Relaxed structures from a DFT study of the reaction OH* + EtSH → SEt* + H2O (surface group's replacement) on hydroxylated bixbyite Y2O3(111), with 3.1 bridging OH per nm²

They can include metastable forms and reference structures, such as a clean host or a free molecule. Learned potentials proposed many of the starting structures, and made any amorphous part.

A slab (C2H16O77SY48), relaxed in r2SCAN+rVV10 with the first 49 atoms held:
144
Lattice="14.9658 0 0 -7.4829 12.9608 0 0 0 27.5" pbc="T T F"
H -1.825 3.313 6.002
H 5.525 9.718 6.001
H -3.696 12.884 6
H 0.259 6.599 6.153
H -1.896 9.438 6.152
H 1.63 9.884 6.155
O -1.912 3.443 6.949
O 5.454 9.578 6.948
O -3.539 12.894 6.947
O 0.044 6.606 7.089
O -1.782 9.615 7.089
O 1.737 9.692 7.09
O 3.625 6.319 7.573
O -3.821 6.657 7.573
O 0.195 12.936 7.573
O 10.947 0.073 7.771
O 9.253 3.142 7.771
O 2.074 3.438 7.77
O 5.58 3.372 7.772
O 7.615 6.438 7.772
O 9.425 9.44 7.77
Y -1.958 5.546 8.085
Y 3.656 8.487 8.086
Y -1.699 11.879 8.085
Y 3.739 2.058 8.239
Y 7.326 2.067 8.162
Y 11.31 2.204 8.24
Y 9.509 5.306 8.162
Y 5.612 5.577 8.162
Y 7.398 8.688 8.24
Y 1.765 5.472 8.426
Y -0.001 8.637 8.362
Y -3.624 8.691 8.426
Y 1.857 11.748 8.427
Y 0.221 2.395 8.503
Y -5.519 11.567 8.505
Y 5.295 11.95 8.504
O 1.839 0.818 8.775
O 13.334 1.179 8.775
O 7.274 10.954 8.776
O 5.481 0.798 9.087
O 11.531 4.343 9.086
O -0.264 4.528 9.118
O 5.435 7.81 9.087
O 3.69 10.464 9.118
O -3.429 10.92 9.118
O -1.657 7.545 9.301
O 1.773 7.75 9.302
O -0.12 10.617 9.302
O 7.568 2.319 10.307
O 5.704 5.245 10.311
O 9.171 5.402 10.309
O 11.026 1.925 10.472
O 3.64 2.442 10.479
O 7.783 8.58 10.484
O 2.044 5.158 10.644
O -4.04 8.608 10.65
O 1.994 12.151 10.638
O 0.228 2.148 10.732
O -5.735 11.679 10.738
O 5.502 12.082 10.73
Y 2.1 0.943 11.114
Y 13.093 1.343 11.107
Y 7.247 10.666 11.101
Y 5.614 1.34 11.191
Y 10.99 4.184 11.181
Y 5.84 7.421 11.192
Y 0.002 4.322 11.324
Y -3.736 10.786 11.334
Y 3.732 10.802 11.32
Y 7.483 4.32 11.363
Y 9.128 1.218 11.478
Y 3.972 4.442 11.488
Y 1.873 7.291 11.536
Y 9.349 7.296 11.505
Y -2.111 7.691 11.545
Y 0.231 10.94 11.528
O -0.231 6.49 11.915
O 1.975 9.517 11.907
O -1.738 9.914 11.906
O 4.021 0.015 12.015
O 12.931 3.469 12.003
O 5.483 9.461 12.001
O 7.192 0.065 12.178
O 11.312 6.175 12.177
O 3.943 6.704 12.19
O 5.784 3.23 12.393
O 9.273 3.39 12.387
O 7.396 6.338 12.405
O 13.178 0.867 13.345
O 1.639 1.11 13.347
O 7.597 10.998 13.335
O 0.278 4.126 13.528
O 3.764 11.135 13.528
O 9.54 0.834 13.575
O 3.438 4.287 13.586
O 9.507 7.845 13.62
O -4.032 10.625 13.557
O 1.632 7.463 13.856
O -1.876 7.809 13.854
O 0.217 10.661 13.852
Y -0.218 6.246 14.149
Y 2.178 9.652 14.143
Y -1.752 3.14 14.208
Y 5.602 9.862 14.206
Y -1.919 10.044 14.157
Y -3.871 12.898 14.224
Y -0.007 0.013 14.289
Y 3.652 6.428 14.427
Y -3.742 6.488 14.414
Y 0.096 12.923 14.419
Y 9.355 3.038 14.538
Y 5.449 3.329 14.545
Y 9.108 9.763 14.533
Y 11.315 0.147 14.574
Y 1.954 3.086 14.574
Y 7.645 6.573 14.558
O -1.932 12.181 14.836
O 7.349 2.195 14.922
O -2.054 5.17 14.867
O 9.382 5.239 14.918
O 5.709 5.5 14.927
O 4.005 8.571 14.875
O 3.81 1.967 15.091
O 11.358 2.312 15.093
O 7.252 8.676 15.069
O -5.729 11.999 15.541
O -0.051 2.037 15.56
O 5.738 11.903 15.558
O 1.894 5.21 15.703
O 2.024 12.013 15.708
S -3.786 8.778 16.261
H -0.28 2.048 16.493
H 5.845 11.698 16.491
H -5.554 12.086 16.481
H 1.802 5.34 16.65
H 1.953 11.875 16.655
H 9.656 6.728 17.803
H 8.694 8.209 17.811
C -4.142 8.532 18.039
C 9.561 7.717 18.259
H -3.279 8.036 18.486
H -4.229 9.517 18.502
H 9.368 7.585 19.327

A slab (C2H16O77SY48), relaxed in r2SCAN+rVV10 with the first 49 atoms held:
144
Lattice="14.9658 0 0 -7.4829 12.9608 0 0 0 27.5" pbc="T T F"
H -1.825 3.313 6.002
H 5.525 9.718 6.001
H -3.696 12.884 6
H 0.259 6.599 6.153
H -1.896 9.438 6.152
H 1.63 9.884 6.155
O -1.912 3.443 6.949
O 5.454 9.578 6.948
O -3.539 12.894 6.947
O 0.044 6.606 7.089
O -1.782 9.615 7.089
O 1.737 9.692 7.09
O 3.625 6.319 7.573
O -3.821 6.657 7.573
O 0.195 12.936 7.573
O 10.947 0.073 7.771
O 9.253 3.142 7.771
O 2.074 3.438 7.77
O 5.58 3.372 7.772
O 7.615 6.438 7.772
O 9.425 9.44 7.77
Y -1.958 5.546 8.085
Y 3.656 8.487 8.086
Y -1.699 11.879 8.085
Y 3.739 2.058 8.239
Y 7.326 2.067 8.162
Y 11.31 2.204 8.24
Y 9.509 5.306 8.162
Y 5.612 5.577 8.162
Y 7.398 8.688 8.24
Y 1.765 5.472 8.426
Y -0.001 8.637 8.362
Y -3.624 8.691 8.426
Y 1.857 11.748 8.427
Y 0.221 2.395 8.503
Y -5.519 11.567 8.505
Y 5.295 11.95 8.504
O 1.839 0.818 8.775
O 13.334 1.179 8.775
O 7.274 10.954 8.776
O 5.481 0.798 9.087
O 11.531 4.343 9.086
O -0.264 4.528 9.118
O 5.435 7.81 9.087
O 3.69 10.464 9.118
O -3.429 10.92 9.118
O -1.657 7.545 9.301
O 1.773 7.75 9.302
O -0.12 10.617 9.302
O 7.568 2.32 10.306
O 5.705 5.246 10.311
O 9.172 5.405 10.31
O 11.025 1.924 10.472
O 3.64 2.443 10.479
O 7.783 8.58 10.484
O 2.044 5.158 10.644
O 1.993 12.15 10.638
O 0.228 2.148 10.732
O -4.04 8.606 10.65
O -5.736 11.68 10.737
O 5.502 12.082 10.73
Y 2.101 0.944 11.112
Y 13.093 1.343 11.106
Y 7.248 10.666 11.101
Y 5.615 1.341 11.191
Y 10.99 4.182 11.181
Y 5.841 7.422 11.191
Y 0.003 4.323 11.323
Y -3.736 10.787 11.333
Y 3.731 10.802 11.32
Y 7.483 4.321 11.362
Y 9.128 1.217 11.478
Y 3.972 4.443 11.488
Y 1.873 7.292 11.536
Y 9.351 7.296 11.509
Y -2.112 7.689 11.547
Y 0.229 10.939 11.528
O -0.231 6.489 11.916
O 1.974 9.517 11.907
O -1.74 9.912 11.905
O 4.021 0.017 12.013
O 12.93 3.467 12.003
O 5.484 9.461 12.001
O 7.191 0.064 12.179
O 11.311 6.171 12.181
O 3.943 6.704 12.19
O 5.785 3.231 12.393
O 9.272 3.387 12.386
O 7.398 6.339 12.404
O 13.178 0.865 13.344
O 1.638 1.111 13.345
O 7.602 10.995 13.336
O 0.277 4.125 13.527
O 3.764 11.133 13.528
O 9.539 0.831 13.575
O 3.437 4.287 13.585
O 9.516 7.847 13.629
O -4.038 10.632 13.551
O 1.632 7.463 13.856
O -1.881 7.805 13.853
O 0.213 10.658 13.853
Y -0.217 6.244 14.149
Y 2.177 9.652 14.144
Y -1.751 3.138 14.206
Y 5.603 9.859 14.207
Y -1.925 10.043 14.158
Y -3.871 12.898 14.221
Y -0.007 0.012 14.288
Y 3.652 6.428 14.426
Y -3.741 6.479 14.418
Y 0.094 12.921 14.419
Y 9.353 3.035 14.537
Y 5.449 3.328 14.544
Y 9.112 9.765 14.538
Y 11.315 0.146 14.573
Y 1.953 3.085 14.572
Y 7.643 6.572 14.555
O -1.935 12.18 14.839
O 7.347 2.192 14.923
O -2.052 5.167 14.867
O 9.379 5.235 14.912
O 5.709 5.499 14.929
O 4.004 8.57 14.876
O 3.809 1.967 15.092
O 11.357 2.31 15.092
O 7.254 8.673 15.066
O -5.729 12.002 15.544
O -0.05 2.034 15.56
O 5.74 11.9 15.557
O 1.889 5.211 15.7
O 2.023 12.01 15.707
S -3.75 8.789 16.256
H -0.28 2.047 16.492
H 5.85 11.693 16.489
H -5.555 12.108 16.482
H 1.797 5.341 16.648
H 1.953 11.871 16.655
H 8.839 8.288 17.989
C -4.027 8.816 18.064
H 9.14 10.022 18.055
C 9.483 9.052 18.426
H -3.684 7.863 18.466
H -3.393 9.6 18.482
H 9.347 9.039 19.511

A slab (C2H16O77SY48), relaxed in r2SCAN+rVV10 with the first 49 atoms held:
144
Lattice="14.9658 0 0 -7.4829 12.9608 0 0 0 27.5" pbc="T T F"
H -1.825 3.313 6.002
H 5.525 9.718 6.001
H -3.696 12.884 6
H 0.259 6.599 6.153
H -1.896 9.438 6.152
H 1.63 9.884 6.155
O -1.912 3.443 6.949
O 5.454 9.577 6.948
O -3.539 12.894 6.947
O 0.044 6.606 7.089
O -1.782 9.615 7.089
O 1.737 9.692 7.09
O 3.625 6.319 7.573
O -3.821 6.657 7.573
O 0.195 12.936 7.573
O 10.947 0.073 7.771
O 9.253 3.141 7.771
O 2.074 3.438 7.77
O 5.58 3.372 7.772
O 7.615 6.438 7.772
O 9.425 9.44 7.77
Y -1.958 5.545 8.085
Y 3.656 8.487 8.086
Y -1.699 11.879 8.085
Y 3.739 2.058 8.239
Y 7.326 2.067 8.162
Y 11.31 2.204 8.24
Y 9.509 5.306 8.162
Y 5.612 5.577 8.162
Y 7.398 8.688 8.24
Y 1.765 5.472 8.426
Y -0.001 8.637 8.361
Y -3.624 8.691 8.426
Y 1.857 11.748 8.427
Y 0.221 2.395 8.503
Y -5.519 11.567 8.505
Y 5.295 11.95 8.504
O 1.839 0.818 8.775
O 13.335 1.179 8.775
O 7.274 10.954 8.776
O 5.481 0.798 9.087
O 11.531 4.343 9.086
O -0.263 4.528 9.118
O 5.435 7.81 9.087
O 3.69 10.464 9.118
O -3.429 10.92 9.118
O -1.657 7.545 9.301
O 1.773 7.75 9.302
O -0.12 10.617 9.302
O 7.567 2.32 10.307
O 5.706 5.246 10.312
O 9.172 5.408 10.311
O 11.026 1.926 10.472
O 3.64 2.441 10.48
O 7.783 8.581 10.485
O 2.048 5.156 10.642
O -4.04 8.606 10.649
O 1.992 12.151 10.638
O 0.228 2.146 10.732
O -5.737 11.679 10.737
O 5.501 12.083 10.731
Y 2.101 0.943 11.113
Y 13.092 1.344 11.108
Y 7.246 10.666 11.101
Y 5.614 1.34 11.192
Y 10.99 4.185 11.182
Y 5.842 7.422 11.192
Y 0.006 4.321 11.323
Y -3.739 10.784 11.335
Y 3.729 10.803 11.319
Y 7.484 4.321 11.363
Y 9.127 1.217 11.479
Y 3.974 4.442 11.488
Y 1.877 7.291 11.534
Y 9.351 7.3 11.512
Y -2.104 7.688 11.541
Y 0.227 10.939 11.529
O -0.223 6.484 11.907
O 1.973 9.517 11.905
O -1.743 9.912 11.902
O 4.02 0.014 12.016
O 12.93 3.471 12.005
O 5.481 9.463 12
O 7.191 0.064 12.179
O 11.313 6.177 12.18
O 3.946 6.703 12.191
O 5.786 3.23 12.393
O 9.273 3.389 12.386
O 7.4 6.34 12.406
O 13.175 0.87 13.346
O 1.636 1.11 13.346
O 7.597 10.997 13.339
O 0.277 4.122 13.527
O 3.758 11.136 13.528
O 9.538 0.834 13.575
O 3.438 4.287 13.586
O 9.516 7.857 13.635
O -4.043 10.623 13.56
O -1.852 7.796 13.834
O 1.636 7.462 13.853
O 0.213 10.657 13.854
Y -0.209 6.243 14.145
Y 2.173 9.651 14.142
Y -1.754 3.145 14.21
Y 5.594 9.862 14.204
Y -1.929 10.032 14.157
Y -3.871 12.894 14.225
Y -0.01 0.017 14.29
Y 3.654 6.428 14.427
Y -3.732 6.497 14.409
Y 0.093 12.919 14.419
Y 9.354 3.04 14.537
Y 5.449 3.327 14.544
Y 9.089 9.775 14.545
Y 11.312 0.149 14.574
Y 1.954 3.084 14.572
Y 7.646 6.572 14.558
O -1.935 12.175 14.837
O 7.348 2.194 14.923
O -2.048 5.175 14.884
O 9.389 5.241 14.91
O 5.712 5.498 14.927
O 4 8.571 14.877
O 3.81 1.965 15.091
O 11.356 2.313 15.094
O 7.244 8.674 15.059
O -5.736 12.006 15.543
O -0.052 2.039 15.56
O 5.736 11.902 15.556
O 1.89 5.212 15.7
O 2.02 12.015 15.709
S -3.758 8.819 16.235
H -0.278 2.05 16.494
H 5.845 11.696 16.489
H -5.557 12.076 16.484
H 1.795 5.343 16.647
H 1.95 11.878 16.657
H -2.211 6.66 17.57
H -1.249 8.139 17.671
C -3.365 8.448 17.981
C -2.104 7.609 18.101
H -4.218 7.925 18.414
H -3.251 9.396 18.508
H -1.878 7.396 19.15
